Relaxed surfaces of Rb3KLi2Y2O2F10 (C2/c)

Miller indices refer to the conventional cell with roughly a = 8.4 Å, b = 17.6 Å, c = 8.4 Å, beta = 90.4°. A slab's termination, or an adsorbate's site, needn't be the most stable one. Unless it was free, the lattice is the bulk crystal's, which may come from another functional.

A (11-1) slab (40 F, 4 K, 8 Li, 8 O, 12 Rb and 8 Y atoms), relaxed in r2SCAN+rVV10 with the first 28 atoms held:
80
Lattice="9.8312 0 0 -3.5799 11.4012 0 0 0 27.3792" pbc="T T F"
O 1.018 5.295 12.24
O -0.753 11.001 12.247
Y 1.507 11.389 12.231
F -0.646 2.791 12.304
F -2.433 8.378 12.333
Y 3.26 5.632 12.384
F 8.06 5.62 12.368
F 6.235 11.393 12.352
F 7.055 0.603 12.98
Rb 6.227 3.454 13.033
F 5.259 6.261 13.035
Rb 4.418 9.149 13.026
Li 8.749 1.081 13.626
Li 6.952 6.848 13.587
F 1.552 9.744 13.712
F 3.382 3.941 13.754
F 4.357 1.282 13.9
F 2.562 7.064 13.894
K -0.14 4.542 14.256
K -0.795 10.599 14.657
F 8.119 2.458 15.013
F 6.334 8.077 15.019
F 7.344 5.397 15.201
F 5.514 11.2 15.159
Li 3.727 2.659 15.287
Li 1.944 8.293 15.326
Rb 6.249 0.285 15.88
F 5.421 3.137 15.932
F 4.448 2.592 8.448
K 2.42 3.939 8.715
K 3.94 0.09 8.769
Li -0.307 7.922 8.972
F 1.266 8.711 8.985
F 0.04 3.168 9.276
F -1.803 8.837 9.276
F 1.394 0.495 9.73
F -0.714 6.307 9.683
Li 5.345 3.197 9.898
Li 2.778 8.815 9.954
Rb 8.302 0.969 10.152
F 7.156 3.754 10.277
Rb 6.246 6.734 10.279
F 5.427 9.484 10.327
F 2.733 10.464 10.697
Y -0.641 4.47 10.827
F 4.435 4.586 10.804
Y -2.422 10.128 10.939
F 4.975 1.752 11.019
O 1.643 4.785 10.994
F 3.224 7.425 11.081
O -0.114 10.33 11.077
Rb 2.066 2.17 11.903
Rb 0.294 7.851 12.101
F 3.665 8.952 15.838
Rb 4.504 6.038 15.889
F 2.701 3.772 16.465
F 0.964 9.535 16.478
Y 5.699 9.476 16.548
Y 7.377 3.84 16.688
F 1.727 6.71 16.66
F 3.209 0.811 16.782
O -0.245 4.053 16.77
O -1.882 9.468 16.888
Rb 0.301 1.427 17.32
O -0.75 4.897 17.895
Y 1.501 4.889 17.862
F 5.33 7.874 17.899
F 7.242 2.073 18.037
F 6.119 4.93 18.035
Y -0.217 10.392 18.024
F 4.441 10.729 17.965
O -2.453 10.222 18.057
Rb 4.374 2.957 18.679
Rb 2.815 8.375 18.666
F 5.17 0.03 18.836
Li 6.929 0.479 18.751
Rb -2.141 7.112 18.773
F 1.654 3.071 19.007
F 2.974 5.71 19.138
F 0.094 8.773 19.346

A (010) slab (40 F, 4 K, 8 Li, 8 O, 12 Rb and 8 Y atoms), relaxed in r2SCAN+rVV10 with the first 34 atoms held:
80
Lattice="8.4002 0 0 0.0208 8.5198 0 0 0 33.7058" pbc="T T F"
K 4.205 2.13 13.037
F 2.051 2.141 14.614
F 6.36 2.119 14.614
Y 6.353 4.332 14.567
F 2.221 6.274 14.634
F 6.211 6.505 14.634
Y 2.078 8.448 14.567
F 4.275 0.07 14.808
F 4.136 4.19 14.808
F 0.132 4.265 14.824
F 8.299 8.515 14.824
Li 2.102 4.298 15.072
Li 6.329 8.482 15.072
Rb 0.005 2.13 16.817
F 6.318 4.294 16.76
Rb 4.216 6.39 16.839
F 2.114 8.486 16.76
F 6.307 0.034 16.945
Rb 4.205 2.13 16.867
F 2.103 4.226 16.945
Rb 0.016 6.39 16.889
Li 2.092 0.038 18.634
Li 6.319 4.222 18.634
F 0.122 0.005 18.882
F 4.285 4.33 18.898
F 8.289 4.255 18.882
F 4.146 8.45 18.898
Y 6.343 0.072 19.139
F 2.21 2.014 19.072
F 6.2 2.245 19.072
Y 2.068 4.188 19.139
F 2.061 6.401 19.092
F 6.37 6.379 19.092
K 4.216 6.39 20.669
F 6.314 4.612 8.145
F 2.117 8.168 8.145
Rb 0.016 6.39 8.273
Rb 4.216 6.39 8.29
F 4.049 4.307 10.028
F 4.382 8.473 10.028
F 0.15 4.345 10.077
F 8.282 8.434 10.077
Y 2.132 0.147 10.249
Li 6.286 0.149 10.199
Li 2.125 4.111 10.199
Y 6.279 4.113 10.249
F 2.145 6.39 10.341
F 6.287 6.39 10.341
F 6.355 1.965 10.576
F 2.056 2.295 10.576
K 0.016 6.39 11.981
O 2.832 0.16 12.435
O 5.579 4.1 12.435
O 7.012 4.429 12.399
Rb 4.216 6.39 12.406
O 1.419 8.35 12.399
Rb 0.005 2.13 12.589
Rb 0.016 6.39 21.117
O 7.002 0.17 21.307
Rb 4.205 2.13 21.3
O 1.408 4.09 21.307
O 2.842 4.42 21.271
O 5.589 8.36 21.271
K 0.005 2.13 21.724
F 6.365 6.225 23.13
F 2.066 6.555 23.13
F 2.134 2.13 23.365
F 6.276 2.13 23.365
Y 2.142 4.407 23.457
Li 6.296 4.409 23.507
Li 2.135 8.37 23.507
Y 6.289 8.373 23.457
F 0.139 0.086 23.629
F 8.271 4.174 23.629
F 4.039 0.047 23.678
F 4.372 4.213 23.678
Rb 0.005 2.13 25.433
Rb 4.205 2.13 25.416
F 6.304 0.352 25.561
F 2.107 3.908 25.561

A (11-1) slab (40 F, 4 K, 8 Li, 8 O, 12 Rb and 8 Y atoms), relaxed in r2SCAN+rVV10 with the first 28 atoms held:
80
Lattice="9.8312 0 0 -3.5799 11.4012 0 0 0 26.8501" pbc="T T F"
F 6.226 5.039 11.32
F 4.471 10.667 11.337
Y -0.328 10.679 11.353
F 3.466 5.65 11.949
Rb 4.409 2.795 11.995
Rb 2.639 8.501 12.002
F 1.67 11.308 12.004
Li 6.943 0.494 12.555
Li 5.161 6.128 12.594
F 1.543 3.39 12.681
F -0.207 8.988 12.722
F 2.553 0.71 12.863
F 0.768 6.329 12.869
K 6.102 9.589 13.225
K -0.803 4.245 13.626
F 6.326 1.723 13.987
F 4.53 7.505 13.981
F 5.506 4.846 14.128
F 3.755 10.444 14.169
Li 1.935 1.939 14.295
Li 0.138 7.706 14.256
F 3.629 2.525 14.846
Rb 2.66 5.332 14.848
F 1.833 8.184 14.901
Rb 0.889 11.039 14.855
F 0.827 3.167 15.513
Y 5.627 3.155 15.497
F -0.928 8.795 15.53
K -1.87 10.056 7.533
F 6.362 8.215 8.282
F 5.874 11.09 8.474
F 8.087 2.23 8.56
F 7.034 5.382 8.574
Li 1.924 8.359 9.147
Li 3.657 2.514 9.159
Rb 4.573 6.024 9.216
F 3.616 8.868 9.176
Rb 6.401 0.306 9.263
F 5.336 3 9.254
F 0.867 9.623 9.74
F 3.279 0.893 9.787
F 2.646 3.773 9.848
O -0.225 4.509 9.785
Y 7.388 3.742 9.856
F 1.685 6.803 9.921
Y 5.649 9.484 9.86
O -1.9 9.661 10.079
Rb 0.343 1.692 10.344
Rb -1.521 6.997 10.471
O -2.565 10.494 11.112
O -0.704 4.377 11.194
Y 1.458 5.023 11.206
F 7.225 2.03 11.31
F 5.591 7.82 11.314
F 1.653 0.403 15.54
F -0.292 6.014 15.536
Y 3.841 8.811 15.644
O 7.863 3.34 15.738
O 6.003 9.457 15.656
Rb 6.819 6.837 16.379
Rb 8.536 0.74 16.506
O 7.199 4.173 16.771
F 3.613 7.031 16.929
Y -0.351 4.349 16.99
Y -2.09 10.091 16.994
F 2.652 10.061 17.002
F 5.6 1.54 17.063
F 4.432 4.21 17.11
O 5.523 9.325 17.065
Rb 2.477 2.126 17.587
Rb 0.726 7.81 17.634
F -0.038 10.834 17.596
F 1.682 4.966 17.674
Li 3.375 5.475 17.703
Li 1.642 11.319 17.692
F 0.792 0.203 18.29
F -1.736 8.451 18.276
F -0.575 2.744 18.376
F -1.064 5.619 18.568
K 7.168 3.777 19.317
